Relaxed structures from a DFT study of H2 adsorbed on Mo/Si-terminated tetragonal MoSi2(110)

They can include metastable forms and reference structures, such as a clean host or a free molecule. Learned potentials proposed many of the starting structures, and made any amorphous part.

A slab (H2Mo28Si56), relaxed in rev-vdW-DF2 with the first 42 atoms held:
86
Lattice="12.0174 0 0 -6.0044 10.4182 0 0 0 25" pbc="T T F"
Si 10.746 0.245 6
Mo 8.155 0.744 6
Si 5.564 1.243 6
Si 3.021 1.733 6
Mo 0.43 2.232 6
Si 9.857 2.732 6
Si 7.314 3.222 6
Mo 4.723 3.721 6
Si 2.132 4.22 6
Si -0.411 4.71 6
Mo -3.002 5.209 6
Si 6.424 5.708 6
Si 3.881 6.198 6
Mo 1.29 6.697 6
Si -1.301 7.197 6
Si -3.844 7.686 6
Mo 5.583 8.186 6
Si 2.992 8.685 6
Si 0.449 9.175 6
Mo -2.142 9.674 6
Si -4.733 10.173 6
Mo 0 0 8.274
Si 9.426 0.499 8.274
Si 6.884 0.989 8.274
Mo 4.293 1.488 8.274
Si 1.702 1.988 8.274
Si -0.841 2.477 8.274
Mo 8.585 2.977 8.274
Si 5.994 3.476 8.274
Si 3.451 3.966 8.274
Mo 0.86 4.465 8.274
Si -1.731 4.964 8.274
Si 7.744 5.454 8.274
Mo 5.153 5.953 8.274
Si 2.562 6.452 8.274
Si 0.019 6.942 8.274
Mo -2.572 7.441 8.274
Si 6.854 7.941 8.274
Si 4.312 8.431 8.274
Mo 1.721 8.93 8.274
Si -0.871 9.429 8.274
Si -3.413 9.919 8.274
Mo 8.156 0.744 10.515
Mo 0.434 2.25 10.536
Mo 4.726 3.72 10.517
Mo 9.011 5.21 10.517
Mo 1.286 6.68 10.536
Mo 5.582 8.186 10.515
Mo -2.142 9.674 10.514
Si 10.746 0.245 10.567
Si 5.565 1.242 10.569
Si 3.024 1.733 10.572
Si 9.855 2.732 10.57
Si 7.313 3.221 10.569
Si 2.142 4.217 10.557
Si -0.422 4.713 10.557
Si 6.425 5.71 10.569
Si 3.883 6.198 10.57
Si -1.304 7.197 10.572
Si -3.846 7.688 10.569
Si 2.991 8.685 10.568
Si 0.449 9.175 10.568
Si -4.734 10.174 10.568
Mo 0 0.002 12.72
Mo 4.295 1.486 12.722
Mo 8.587 2.976 12.72
Mo 5.15 5.954 12.72
Mo -2.576 7.444 12.723
Mo 1.72 8.928 12.72
Si 9.398 0.498 12.825
Si 6.912 0.988 12.823
Si 1.684 1.97 12.831
Si -0.828 2.462 12.828
Si 5.971 3.481 12.827
Si 3.483 3.964 12.829
Mo 0.86 4.465 12.774
Si -1.764 4.966 12.829
Si 7.766 5.449 12.827
Si 2.548 6.468 12.828
Si 0.035 6.96 12.831
Si 6.825 7.942 12.823
Si 4.339 8.432 12.825
Si -0.897 9.432 12.823
Si -3.388 9.916 12.823
H 0.441 4.401 14.628
H 1.28 4.529 14.628

A slab (H2Mo28Si56), relaxed in rev-vdW-DF2 with the first 42 atoms held:
86
Lattice="12.0174 0 0 -6.0044 10.4182 0 0 0 25" pbc="T T F"
Si 10.746 0.245 6
Mo 8.155 0.744 6
Si 5.564 1.243 6
Si 3.021 1.733 6
Mo 0.43 2.232 6
Si 9.857 2.732 6
Si 7.314 3.222 6
Mo 4.723 3.721 6
Si 2.132 4.22 6
Si -0.411 4.71 6
Mo -3.002 5.209 6
Si 6.424 5.708 6
Si 3.881 6.198 6
Mo 1.29 6.697 6
Si -1.301 7.197 6
Si -3.844 7.686 6
Mo 5.583 8.186 6
Si 2.992 8.685 6
Si 0.449 9.175 6
Mo -2.142 9.674 6
Si -4.733 10.173 6
Mo 0 0 8.274
Si 9.426 0.499 8.274
Si 6.884 0.989 8.274
Mo 4.293 1.488 8.274
Si 1.702 1.988 8.274
Si -0.841 2.477 8.274
Mo 8.585 2.977 8.274
Si 5.994 3.476 8.274
Si 3.451 3.966 8.274
Mo 0.86 4.465 8.274
Si -1.731 4.964 8.274
Si 7.744 5.454 8.274
Mo 5.153 5.953 8.274
Si 2.562 6.452 8.274
Si 0.019 6.942 8.274
Mo -2.572 7.441 8.274
Si 6.854 7.941 8.274
Si 4.312 8.431 8.274
Mo 1.721 8.93 8.274
Si -0.871 9.429 8.274
Si -3.413 9.919 8.274
Mo 8.159 0.743 10.517
Mo 0.427 2.233 10.517
Mo 4.718 3.704 10.536
Mo -3.003 5.209 10.515
Mo 1.29 6.697 10.514
Mo 5.584 8.185 10.515
Mo -2.138 9.691 10.536
Si 10.745 0.244 10.569
Si 5.574 1.24 10.557
Si 3.011 1.737 10.557
Si 9.857 2.733 10.569
Si 7.315 3.221 10.57
Si 2.129 4.22 10.572
Si -0.413 4.712 10.569
Si 6.424 5.708 10.568
Si 3.882 6.198 10.567
Si -1.301 7.197 10.567
Si -3.843 7.687 10.568
Si 2.994 8.683 10.569
Si 0.452 9.175 10.572
Si -4.735 10.173 10.57
Mo 0.002 -0.001 12.721
Mo 8.583 2.978 12.721
Mo 0.856 4.467 12.723
Mo 5.152 5.95 12.72
Mo -2.572 7.444 12.72
Mo 1.724 8.928 12.723
Si 9.404 0.504 12.827
Si 6.917 0.988 12.829
Mo 4.293 1.488 12.773
Si 1.668 1.989 12.829
Si -0.819 2.473 12.827
Si 5.98 3.49 12.829
Si 3.468 3.984 12.832
Si -1.76 4.966 12.824
Si 7.771 5.456 12.825
Si 2.536 6.456 12.823
Si 0.045 6.939 12.823
Si 6.827 7.939 12.825
Si 4.34 8.429 12.824
Si -0.887 9.411 12.832
Si -3.399 9.904 12.829
H 3.88 1.391 14.628
H 4.705 1.586 14.628
